Relaxed structures: amorphous SiO2/HfO2 with an oxide layer of 75% Gd and 25% P

Each slab has the added oxide between SiO2 below and HfO2 above. Learned potentials melted, quenched and relaxed it. DFT then relaxed only its middle, for up to 12 steps.

A slab (Gd6Hf24O110P2Si24), relaxed in r2SCAN:
166
Lattice="10.5 0 0 0 10.5 0 0 0 30" pbc="T T F"
O 10.183 8.895 5.415
O 0.717 1.18 5.638
O 9.416 6.224 5.686
O 10.373 3.712 5.763
O 7.665 4.291 6.035
O 4.187 0.811 6.132
Si 0.645 10.102 6.11
O 5.076 3.48 6.178
Si 9.2 7.764 6.181
O 7.568 8.087 6.234
O 2.51 2.918 6.314
Si 9.216 4.729 6.339
O 2.205 9.547 6.265
Si 0.905 2.618 6.44
O 4.89 8.663 6.588
Si 3.995 2.358 6.706
O 5.842 6.102 6.745
Si 6.223 4.49 6.783
Si 3.746 9.859 6.806
Si 6.169 7.696 7.043
O 10.27 10.38 7.443
O 9.73 7.758 7.715
O 9.373 4.705 7.97
O 0.59 2.769 8.06
O 4.166 2.169 8.327
O 6.368 3.982 8.311
O 3.679 10.112 8.426
Si 9.988 9.17 8.457
O 6.127 0.39 8.608
O 6.428 7.874 8.667
Si 10.389 3.931 8.982
Si 4.596 0.791 9.089
O 0.977 9.071 9.077
O 8.571 9.499 9.134
O 1.083 4.926 9.54
Si 7.393 0.034 9.62
Si 5.904 4.207 9.86
O 5.597 5.775 9.973
O 8.071 1.43 10.055
Si 6.486 7.117 10.114
O 9.735 3.317 10.318
O 4.638 0.958 10.635
O 8.012 6.926 10.604
O 4.67 3.491 10.682
O 7.22 3.873 10.707
Si 1.108 8.715 10.673
O 1.909 7.289 10.784
Si 8.356 2.752 10.918
Si 1.329 5.694 10.962
O 6.761 9.937 10.973
O 5.586 7.773 11.328
O 10.111 8.431 11.263
O 10.315 5.856 11.546
O 1.87 9.882 11.477
Si 4.472 2.2 11.663
Si 9.251 7.082 11.681
O 2.47 5.187 11.956
Si 5.853 9.229 12.103
O 4.26 9.565 12.349
O 3.109 1.644 12.36
O 8.286 2.561 12.538
Si 2.891 0.008 12.613
Gd 3.664 6.933 12.605
O 5.64 2.143 12.765
O 8.723 7.048 13.176
O 6.622 9.163 13.457
Si 6.999 2.527 13.576
O 2.472 10.237 14.101
O 9.34 0.011 14.165
O 4.815 6.345 14.167
O 1.881 6.626 14.399
O 6.759 3.844 14.466
O 7.271 1.298 14.635
Gd 8.238 8.573 14.739
O 0.409 4.383 14.769
Gd 8.631 5.153 14.797
Si 1.818 5.04 15.085
P 8.677 0.894 15.217
O 2.924 3.963 15.421
O 7.125 6.806 15.426
O 9.392 2.213 15.46
O 10.182 7.354 15.52
Si 5.491 6.852 15.587
P 1.157 7.296 15.75
O 4.957 8.319 16.002
Gd 3.54 10.002 16.009
O 1.84 8.468 16.314
Gd 4.961 3.385 16.423
O 8.447 0.067 16.484
Gd 0.69 2.748 16.577
O 1.575 5.957 16.553
O 5.101 5.674 16.674
O 8.833 4.816 16.825
O 1.957 0.996 16.931
O 4.852 1.164 16.959
O 6.283 3.888 18.199
O 3.459 4.108 18.313
O 10.335 1.573 18.425
O 0.379 4.109 18.351
O 7.021 9.434 18.417
O 10.424 9.515 18.453
O 3.477 9.805 18.452
O 7.094 1.45 18.647
Hf 8.841 5.548 18.572
O 7.039 6.563 18.61
O 0.035 6.703 18.574
O 3.459 6.782 18.635
Hf 1.544 0.188 18.704
Hf 5.441 0.21 18.664
Hf 8.705 0.18 18.781
Hf 5.208 5.59 18.766
Hf 1.789 5.559 18.873
O 8.659 4 19.847
Hf 6.871 2.95 19.92
Hf 10.462 2.895 19.983
Hf 7.006 8.099 20.005
Hf 10.46 8.145 20.032
Hf 3.505 8.272 20.015
Hf 3.49 3.098 20.103
O 1.818 1.593 20.22
O 5.039 1.591 20.205
O 1.721 9.279 20.232
O 5.265 9.308 20.211
O 8.714 9.297 20.274
O 1.783 4.16 20.384
O 5.172 4.187 20.382
O 8.846 1.53 20.487
O 1.712 6.802 20.492
O 5.251 6.84 20.46
O 8.776 6.794 20.474
O 3.487 2.697 22.109
O 6.987 2.694 22.11
O 10.493 2.699 22.111
O 3.486 7.947 22.108
O 6.99 7.943 22.106
O 10.498 7.949 22.109
O 3.488 0.17 22.309
O 6.987 0.167 22.303
O 10.489 0.169 22.308
O 3.484 5.419 22.306
O 6.986 5.417 22.303
O 10.487 5.42 22.302
Hf 1.738 1.285 22.596
Hf 5.237 1.283 22.594
Hf 8.737 1.281 22.595
Hf 1.736 6.536 22.592
Hf 5.235 6.531 22.588
Hf 8.736 6.532 22.59
Hf 3.483 3.946 23.695
Hf 6.984 3.945 23.694
Hf 10.487 3.948 23.695
Hf 3.488 9.195 23.695
Hf 6.987 9.193 23.692
Hf 10.49 9.197 23.697
O 5.235 2.65 24.068
O 1.737 2.655 24.068
O 8.733 2.65 24.066
O 1.733 5.097 24.121
O 5.235 5.091 24.116
O 8.735 5.092 24.117
O 1.737 7.903 24.068
O 5.238 7.898 24.061
O 8.738 7.9 24.061
O 1.739 10.345 24.125
O 5.239 10.34 24.119
O 8.736 10.341 24.12

A slab (Gd6Hf24O110P2Si24), relaxed in r2SCAN:
166
Lattice="10.5 0 0 0 10.5 0 0 0 30" pbc="T T F"
O 1.71 0.561 5.466
O 2.025 3.406 5.593
O 9.518 6.581 5.846
O 8.828 3.955 5.904
O 2.77 6.049 5.856
O 10.242 9.147 5.939
O 4.935 7.755 5.969
O 2.35 8.626 5.973
Si 1.447 2 6.187
O 10.325 1.927 6.309
Si 1.227 9.735 6.309
O 7.623 1.511 6.414
Si 3.375 7.465 6.424
O 7.717 8.217 6.52
Si 2.111 4.739 6.569
Si 9.323 7.994 6.628
Si 8.882 2.516 6.681
Si 9.522 5.212 6.688
Si 6.15 8.318 6.94
O 5.924 9.937 7.032
O 0.576 4.932 7.068
Si 6.875 0.625 7.58
O 2.175 1.933 7.644
O 3.033 4.495 7.865
O 1.116 10.161 7.899
O 3.365 7.484 8.049
O 8.635 5.38 8.056
O 9.944 7.774 8.134
O 8.842 2.826 8.279
O 5.944 7.46 8.32
O 8.086 10.448 8.425
O 5.98 1.523 8.573
Si 1.67 0.915 8.796
Si 8.258 4.146 9.031
Si 4.543 7.228 9.139
O 6.67 3.954 9.254
Si 3.392 4.391 9.441
O 2.953 0.371 9.642
Si 5.844 2.668 9.703
O 0.809 1.792 9.848
O 4.309 3.094 9.801
O 4.246 5.74 9.755
Si 9.67 7.762 9.777
Si 8.351 10.393 10.044
O 8.508 6.694 10.229
O 9.532 9.325 10.152
O 2.071 4.092 10.362
O 4.5 8.222 10.385
O 8.836 3.914 10.515
O 8.893 1.239 10.742
O 7.045 9.928 10.874
Si 1.429 2.745 11.045
O 6.641 2.366 11.098
Si 3.305 0.525 11.219
Si 8.249 2.605 11.298
O 10.469 7.363 11.268
O 4.872 0.649 11.55
O 2.539 1.815 11.794
Si 8.979 6.642 11.857
Si 4.024 8.333 11.925
O 2.899 9.584 11.889
O 0.331 3.068 12.151
Si 6.125 10.299 12.158
O 7.79 7.358 12.613
O 9.423 5.34 12.691
O 3.245 7.207 12.669
O 5.38 8.898 12.706
O 8.504 2.924 12.847
Si 10.008 3.939 13.268
Gd 1.355 8.351 13.273
O 6.904 0.348 13.452
O 1.169 4.767 13.701
O 9.819 8.014 14.152
O 3.602 4.8 14.283
Gd 6.772 7.909 14.441
O 1.607 10.066 14.411
O 5.786 3.521 14.473
Gd 7.444 2.138 14.657
P 2.156 5.244 14.709
O 9.632 3.498 14.805
O 5.765 5.963 14.966
O 2.039 6.736 15.05
P 5.018 4.656 15.113
Si 9.861 7.846 15.708
O 5.387 8.764 15.889
O 3.297 1.811 16.108
O 1.86 4.669 16.132
Gd 1.837 0.179 16.343
O 9.926 6.309 16.345
O 8.39 8.276 16.379
O 4.571 4.346 16.527
O 0.684 8.432 16.489
O 7.863 2.19 16.946
Gd 9.569 3.87 16.945
O 0.912 2.367 17.345
Hf 2.89 3.21 17.267
Hf 1.37 6.612 17.252
Hf 4.99 8.685 17.708
O 3.24 7.297 17.907
O 3.501 9.984 17.918
O 7.999 5.331 18.017
Hf 8.543 7.276 18.146
O 0.49 5.008 18.248
O 6.458 10.235 18.458
O 0.073 10.436 18.607
O 6.538 7.328 18.727
O 3.181 4.825 18.839
O 0.017 7.421 18.794
Hf 7.499 1.802 18.887
O 2.924 1.9 18.983
O 9.332 2.831 19.192
Hf 0.657 1.81 19.263
O 6.317 3.348 19.418
Hf 6.774 5.284 19.639
O 8.552 8.561 19.824
Hf 3.291 6.877 19.907
Hf 3.327 10.303 19.872
O 2.068 8.593 20.047
O 4.668 8.607 19.957
Hf 0.109 9.085 20.012
Hf 0.005 4.822 20.114
Hf 6.733 9.432 20.23
O 8.063 0.573 20.445
O 1.265 3.362 20.423
Gd 3.702 3.466 20.384
O 8.531 5.586 20.549
O 1.458 0.458 20.63
O 5.034 0.581 20.627
O 4.962 5.744 20.574
O 1.543 6.01 20.633
O 3.245 2.113 22.208
O 6.745 2.12 22.213
O 10.239 2.117 22.202
O 3.254 7.361 22.203
O 6.76 7.368 22.207
O 10.244 7.363 22.198
O 3.25 4.834 22.404
O 6.749 4.841 22.41
O 10.249 4.835 22.4
O 3.252 10.086 22.395
O 6.75 10.09 22.403
O 10.247 10.089 22.392
Hf 1.498 0.701 22.681
Hf 5 0.705 22.694
Hf 8.498 0.708 22.688
Hf 1.499 5.947 22.685
Hf 5 5.952 22.693
Hf 8.502 5.956 22.689
Hf 3.246 3.363 23.796
Hf 6.747 3.37 23.8
Hf 10.245 3.364 23.792
Hf 3.251 8.615 23.786
Hf 6.755 8.618 23.792
Hf 10.25 8.617 23.782
O 1.49 2.067 24.157
O 4.993 2.07 24.17
O 8.498 2.075 24.166
O 1.497 4.511 24.22
O 4.994 4.513 24.224
O 8.499 4.518 24.221
O 1.499 7.32 24.152
O 5.005 7.321 24.162
O 8.51 7.324 24.164
O 1.501 9.761 24.207
O 5 9.761 24.216
O 8.503 9.768 24.214

A slab (Gd6Hf24O110P2Si24), relaxed in r2SCAN:
166
Lattice="10.5 0 0 0 10.5 0 0 0 30" pbc="T T F"
O 8.546 9.016 5.367
O 9.991 1.163 5.564
O 8.214 6.169 5.596
O 1.482 3.083 5.992
O 9.409 3.753 6.009
Si 7.879 7.685 6.13
Si 9.007 10.452 6.118
O 6.736 4.058 6.192
O 7.59 0.715 6.335
O 2.165 5.665 6.276
O 6.249 7.796 6.285
Si 10.462 2.546 6.353
Si 8.198 4.75 6.439
O 4.088 3.887 6.613
O 3.49 7.952 6.579
Si 2.477 4.132 6.76
O 5.176 10.099 6.801
Si 4.969 8.501 7.023
Si 5.566 3.624 7.241
Si 2.273 7.023 7.174
O 0.841 7.789 7.223
Si 6.334 0.602 7.353
O 9.816 9.944 7.443
O 5.664 2.043 7.553
O 8.616 7.689 7.568
O 10.492 2.224 7.935
Si 10.016 8.405 7.944
O 8.33 4.993 8.056
O 2.137 4.033 8.345
O 5.89 4.426 8.64
O 4.992 8.235 8.612
O 6.987 0.029 8.718
O 2.608 6.528 8.699
O 2.13 1.269 8.941
Si 1.279 2.662 8.884
Si 7.31 4.896 9.32
O 10.109 8.285 9.51
O 3.299 9.747 10.027
O 7.154 6.314 10.14
Si 4.537 8.697 10.087
Si 6.97 0.011 10.337
Si 2.095 0.284 10.256
Si 2.785 6.36 10.313
O 0.763 2.93 10.396
O 8.039 3.87 10.383
O 0.603 10.2 10.603
O 8.516 10.261 10.746
O 3.43 4.897 10.76
O 3.959 7.397 10.833
Si 9.773 9.236 10.763
O 5.854 9.398 10.779
O 6.571 1.395 11.089
O 1.411 6.549 11.098
O 2.385 1.279 11.506
Si 7.67 6.89 11.58
O 8.913 7.982 11.563
Si 1.221 2.419 11.886
Si 8.618 4.045 11.909
O 4.882 3.128 12.032
Si 3.65 4.153 12.168
O 8.552 5.639 12.215
Si 6.209 2.285 12.381
O 10.089 3.712 12.393
O 2.212 3.507 12.668
O 6.581 7.269 12.657
O 7.455 3.296 12.824
Gd 0.125 6.834 12.75
O 0.428 8.998 12.868
O 0.468 1.619 13.094
O 4.072 5.138 13.405
O 6.036 1.366 13.693
O 1.642 5.97 14.099
Si 3.223 6.206 14.25
Hf 0.627 10.386 14.228
O 3.998 7.611 14.298
Gd 0.552 3.493 14.621
O 8.778 7.556 14.689
Gd 6.341 7.981 14.665
O 9.349 5.075 14.894
Si 5.481 1.048 15.202
O 3.873 1.257 15.264
O 9.481 10.331 15.287
O 5.985 10.011 15.548
P 8.96 6.386 15.616
O 1.926 9.768 15.595
O 0.971 1.581 15.658
O 2.544 3.553 15.934
Gd 7.429 3.781 15.892
O 3.288 5.898 15.924
O 9.232 2.764 16.105
O 7.514 6.071 16.184
O 6.164 2.059 16.306
Gd 3.274 8.303 16.428
P 3.301 4.578 16.728
O 10.007 6.56 16.734
Hf 2.641 1.038 16.796
Hf 9.735 0.982 16.808
O 5.457 7.567 16.82
O 4.791 4.391 17.042
O 3.827 10.07 17.581
Gd 6.102 9.68 17.832
O 8.198 0.368 17.922
O 0.887 0.692 18.047
O 2.463 4.892 18.011
O 7.144 4.229 18.183
O 2.072 7.611 18.156
O 3.484 2.391 18.273
Hf 6.193 6.394 18.33
Hf 0.584 6.195 18.435
O 7.506 7.865 18.357
Hf 5.472 2.81 18.524
O 10.092 4.6 18.974
O 5.948 0.967 19.059
O 4.732 7.36 19.355
O 10.246 7.324 19.669
O 9.494 2.117 19.802
O 4.759 4.141 19.792
Hf 7.878 0.838 19.911
Hf 2.853 4.008 19.896
Hf 8.414 4.156 19.898
Hf 2.909 7.867 19.938
Hf 0.597 0.739 19.988
Hf 8.541 8.141 20.069
O 9.554 9.943 20.083
O 7.433 6.023 20.227
O 2.059 5.982 20.316
O 7.056 2.709 20.417
O 1.855 9.576 20.428
O 1.706 2.481 20.474
O 7.043 9.522 20.475
O 3.08 0.8 22.081
O 8.332 0.802 22.09
O 3.079 4.304 22.083
O 8.329 4.305 22.09
O 3.081 7.803 22.082
O 8.332 7.801 22.089
O 0.553 0.807 22.281
O 5.805 0.809 22.281
O 0.551 4.307 22.278
O 5.804 4.308 22.282
O 0.554 7.806 22.28
O 5.805 7.808 22.283
Hf 1.667 2.558 22.566
Hf 6.919 2.558 22.573
Hf 1.668 6.057 22.566
Hf 6.92 6.058 22.575
Hf 1.669 9.557 22.567
Hf 6.92 9.558 22.574
Hf 4.332 0.806 23.667
Hf 9.584 0.806 23.673
Hf 4.332 4.307 23.667
Hf 9.584 4.306 23.672
Hf 4.332 7.807 23.668
Hf 9.584 7.806 23.672
O 3.037 2.555 24.037
O 8.289 2.558 24.046
O 3.039 6.058 24.038
O 8.29 6.058 24.049
O 3.039 9.555 24.04
O 8.291 9.554 24.047
O 0.23 2.558 24.094
O 5.478 2.557 24.095
O 0.232 6.056 24.093
O 5.479 6.056 24.095
O 0.231 9.558 24.093
O 5.479 9.559 24.094

A slab (Gd6Hf24O110P2Si24), relaxed in r2SCAN:
166
Lattice="10.5 0 0 0 10.5 0 0 0 30" pbc="T T F"
O 1.194 2.421 5.355
O 9.444 0.815 5.715
O 1.853 4.984 5.738
O 3.773 2.955 5.78
O 1.628 7.661 5.833
O 5.391 8.342 5.989
O 7.312 9.922 6.014
O 5.031 0.62 6.129
Si 2.246 3.444 6.073
O 3.962 6.274 6.059
O 1.341 10.381 6.134
Si 0.433 1.247 6.177
O 9.752 8.802 6.303
Si 2.404 6.354 6.428
O 6.418 5.698 6.56
Si 0.856 8.887 6.571
Si 5.823 9.786 6.603
Si 8.786 10.09 6.566
Si 4.861 2.137 6.687
O 6.269 3.005 6.699
Si 5.295 6.881 6.702
Si 6.443 4.4 7.552
O 0.125 1.775 7.68
O 2.088 3.343 7.672
O 2.34 6.485 8.057
O 4.353 1.982 8.238
O 1.108 8.76 8.169
O 5.719 9.681 8.231
O 8.699 10.322 8.182
O 5.27 7.155 8.304
O 5.158 4.375 8.548
O 7.704 4.504 8.583
Si 0.986 2.712 8.66
Si 1.553 7.498 9.07
Si 5.941 8.342 9.16
Si 4.414 3.173 9.327
O 0.121 3.906 9.307
O 7.492 8.504 9.63
Si 8.088 10.061 9.629
O 6.924 0.668 9.795
O 1.448 1.685 9.843
O 0.409 6.576 9.76
O 3.068 3.82 9.954
Si 7.679 4.51 10.258
O 2.469 8.064 10.285
Si 0.098 5.114 10.37
O 5.016 8.611 10.451
O 5.155 2.513 10.607
O 7.674 2.968 10.71
O 9.159 10.312 10.801
Si 6.585 1.796 10.874
O 9.057 5.151 10.89
O 6.381 5.264 10.92
O 3.155 0.047 11
Si 3.569 8.969 11.077
Si 1.946 1.098 11.277
Si 2.696 3.969 11.526
O 1.19 4.706 11.568
O 0.819 0.259 12.107
O 2.405 2.463 12.127
Si 9.69 0.515 12.18
O 3.904 4.814 12.182
O 6.591 1.029 12.272
Si 5.526 5.187 12.347
O 9.581 2.091 12.415
O 3.785 8.616 12.646
O 5.583 6.676 12.986
O 6.229 4.047 13.224
O 8.739 10.302 13.36
Si 7.106 0.106 13.503
O 6.313 9.192 13.511
Si 5.074 8.108 13.563
Gd 10.296 3.579 13.776
O 1.003 8.21 14.085
O 0.634 5.636 14.302
O 6.827 1.088 14.748
P 0.416 7.025 14.838
Hf 6.583 3.026 14.894
O 8.48 3.894 14.892
O 4.447 8.07 15.032
O 9.4 7.224 15.117
O 2.799 0.684 15.182
O 0.907 2.419 15.307
O 4.7 3.402 15.425
Gd 2.633 8.974 15.537
P 1.767 1.404 16.013
O 6.041 5.993 16.055
O 1.119 7.213 16.248
Gd 8.115 5.59 16.348
Gd 9.299 9.109 16.519
O 0.86 0.193 16.587
Hf 4.853 4.711 16.809
O 6.741 3.604 16.979
O 7.685 10.318 16.991
O 2.396 2.009 17.311
O 8.239 7.524 17.564
O 2.962 4.938 17.791
O 2.654 8.996 18.029
Gd 1.593 6.918 18.424
O 0.071 8.901 18.506
Hf 6.751 0.013 18.631
O 5.525 1.795 18.631
O 0.35 5.019 18.565
O 8.118 5.153 18.648
O 5.701 8.686 18.559
O 0.414 1.863 18.741
Hf 1.692 3.531 18.692
O 5.605 5.245 18.744
Hf 1.39 10.493 18.669
Hf 6.995 3.402 19.04
Hf 6.978 7.142 19.058
O 8.043 1.579 19.178
O 7.915 9.296 19.724
O 2.946 0.42 19.886
O 3.188 3.47 20.02
O 3.126 6.782 19.979
Gd 4.127 8.811 20.044
Hf 9.572 5.241 20.172
Hf 4.404 1.743 20.264
Hf 9.665 1.928 20.285
Hf 4.324 5.283 20.265
Hf 9.626 8.606 20.293
O 8.46 3.578 20.52
O 8.423 6.924 20.45
O 0.426 6.976 20.585
O 0.197 10.489 20.591
O 5.587 0.101 20.68
O 0.498 3.537 20.67
O 5.7 3.478 20.697
O 5.653 6.923 20.721
O 4.497 1.755 22.343
O 9.747 1.757 22.342
O 4.495 5.258 22.342
O 9.745 5.258 22.34
O 4.495 8.756 22.341
O 9.746 8.759 22.34
O 1.774 1.749 22.538
O 7.024 1.751 22.539
O 1.774 5.248 22.537
O 7.024 5.249 22.54
O 1.774 8.749 22.537
O 7.024 8.749 22.537
Hf 0.661 0 22.826
Hf 0.661 3.499 22.826
Hf 5.911 3.501 22.827
Hf 0.662 7 22.824
Hf 5.911 7 22.826
Hf 5.911 10.499 22.825
Hf 3.247 1.749 23.928
Hf 8.498 1.75 23.927
Hf 3.246 5.249 23.927
Hf 8.498 5.25 23.926
Hf 3.247 8.748 23.926
Hf 8.497 8.749 23.926
O 4.543 0.001 24.298
O 9.793 0.004 24.299
O 4.542 3.504 24.299
O 9.793 3.505 24.296
O 2.102 6.998 24.35
O 4.542 7.004 24.299
O 9.793 7.005 24.297
O 7.352 -0.001 24.35
O 2.101 3.498 24.352
O 7.352 3.499 24.354
O 7.353 6.999 24.351
O 2.102 10.498 24.352

A slab (Gd6Hf24O110P2Si24), relaxed in r2SCAN:
166
Lattice="10.5 0 0 0 10.5 0 0 0 30" pbc="T T F"
O 4.05 3.231 5.453
O 6.595 4.036 5.525
O 1.349 4.02 5.705
O 7.47 6.649 5.716
O 6.12 1.372 5.862
O 3.249 5.728 5.936
O 5.039 7.69 5.871
Si 5.555 2.891 6.037
O 9.084 4.483 6.124
O 6.96 9.418 6.072
Si 2.902 4.169 6.185
Si 7.578 5.099 6.29
Si 6.583 7.89 6.352
O 8.576 0.774 6.544
Si 0.034 3.964 6.69
Si 3.808 7.034 6.7
Si 7.029 0.372 6.798
O 2.605 8.134 6.809
O 0.534 10.145 7.042
O 0.008 2.388 7.077
Si 9.966 0.881 7.354
O 5.448 2.96 7.644
Si 1.488 8.949 7.695
O 2.979 3.756 7.777
O 6.995 5.216 7.825
O 0.316 5.029 7.881
O 6.71 7.757 7.976
O 4.504 6.445 8.074
O 0.514 7.755 8.251
O 6.599 0.377 8.423
Si 6.077 6.374 8.543
Si 4.164 3.02 8.601
O 2.411 9.719 8.781
O 9.461 0.794 8.884
Si 0.559 6.25 8.892
O 3.743 1.508 9.009
O 2.233 6.098 9.307
Si 7.915 0.527 9.528
Si 2.849 0.407 9.824
O 4.157 4.093 9.823
Si 3.794 5.703 9.883
O 5.52 6.203 10.048
O 10.082 6.107 10.124
O 1.531 1.082 10.442
O 7.943 9.629 10.375
O 7.625 1.763 10.532
O 3.707 10.319 11.068
O 3.512 6.037 11.464
O 10.032 10.376 11.638
O 10.486 2.654 11.686
Si 10.045 6.387 11.716
Si 8.81 9.335 11.732
Si 0.599 1.134 11.782
O 6.175 3.631 11.837
O 9.264 7.786 11.882
Si 7.112 2.383 11.96
O 1.015 6.58 12.339
O 9.37 5.076 12.367
Si 3.897 9.615 12.52
Si 2.598 6.757 12.623
O 2.749 8.409 12.561
O 5.452 9.143 12.565
O 6.43 1.16 12.815
Si 9.773 3.561 12.83
O 8.361 2.741 13.036
O 7.96 9.572 13.089
O 1.284 0.867 13.181
Gd 4.92 4.826 13.209
Si 6.467 10.117 13.39
O 3.186 6.136 13.926
O 3.636 10.327 13.938
O 0.314 3.705 14.052
Gd 1.512 9.621 14.422
O 6.148 6.007 14.591
O 4.986 3.269 14.682
O 6.102 10.352 14.932
Gd 7.119 2.037 15.23
O 7.615 4.168 15.431
P 0.798 3.995 15.546
O 2.335 4.077 15.599
O 8.826 0.84 15.742
P 6.669 5.285 15.815
O 0.186 5.346 15.909
O 10.395 9.078 15.891
Hf 4.331 10.351 16.115
O 2.678 9.281 16.224
O 0.36 2.795 16.338
Hf 4.103 3.35 16.442
O 3.366 1.549 16.456
O 7.465 6.236 16.737
Gd 9.494 7.103 16.721
Si 9.358 10.172 16.671
O 5.57 4.882 16.845
O 5.933 2.204 17.116
O 8.246 9.085 17.148
O 5.396 9.549 17.518
O 10.29 0.188 17.948
Gd 1.315 2.048 18.234
Gd 1.625 8.988 18.324
O 3.11 3.861 18.411
O 0.359 7.035 18.421
O 8.21 3.791 18.594
O 2.72 0.317 18.674
O 0.454 4.042 18.746
O 2.943 7.186 18.684
O 8.319 7.218 18.742
Hf 7.065 5.543 18.82
Hf 6.843 8.934 18.753
O 7.638 0.404 18.914
Hf 6.823 2.274 18.96
Hf 1.638 5.575 19.108
O 5.799 7.039 19.197
O 5.819 4.163 19.584
O 5.149 1.801 19.918
Hf 9.304 0.27 20.133
O 10.449 1.912 20.056
O 0.04 9.138 20.097
O 5.258 9.295 20.126
Hf 3.876 0.274 20.24
Hf 4.035 3.589 20.216
Hf 9.539 3.785 20.194
Hf 4.145 7.522 20.213
Hf 9.595 7.369 20.265
O 3.086 5.488 20.632
O 8.117 5.509 20.621
O 0.27 5.669 20.602
O 8.048 8.982 20.642
O 2.765 2.079 20.713
O 8.037 2.182 20.7
O 2.785 9.008 20.684
O 3.997 0.303 22.321
O 9.245 0.304 22.314
O 3.994 3.799 22.322
O 9.243 3.801 22.317
O 3.992 7.297 22.316
O 9.241 7.299 22.31
O 1.467 0.302 22.515
O 6.714 0.299 22.512
O 1.464 3.8 22.516
O 6.713 3.798 22.514
O 1.46 7.3 22.505
O 6.712 7.299 22.504
Hf 7.829 2.049 22.799
Hf 2.58 2.052 22.806
Hf 7.827 5.55 22.793
Hf 2.578 5.552 22.799
Hf 2.578 9.049 22.797
Hf 7.827 9.049 22.791
Hf 5.242 0.297 23.906
Hf 10.491 0.299 23.902
Hf 5.241 3.798 23.907
Hf 10.489 3.8 23.905
Hf 5.241 7.297 23.9
Hf 10.489 7.299 23.897
O 6.386 2.046 24.326
O 1.134 2.05 24.329
O 3.943 2.052 24.285
O 9.192 2.052 24.277
O 1.133 5.553 24.323
O 3.942 5.553 24.277
O 6.386 5.55 24.321
O 9.19 5.555 24.273
O 1.135 9.047 24.322
O 3.944 9.048 24.272
O 6.387 9.045 24.322
O 9.193 9.051 24.267
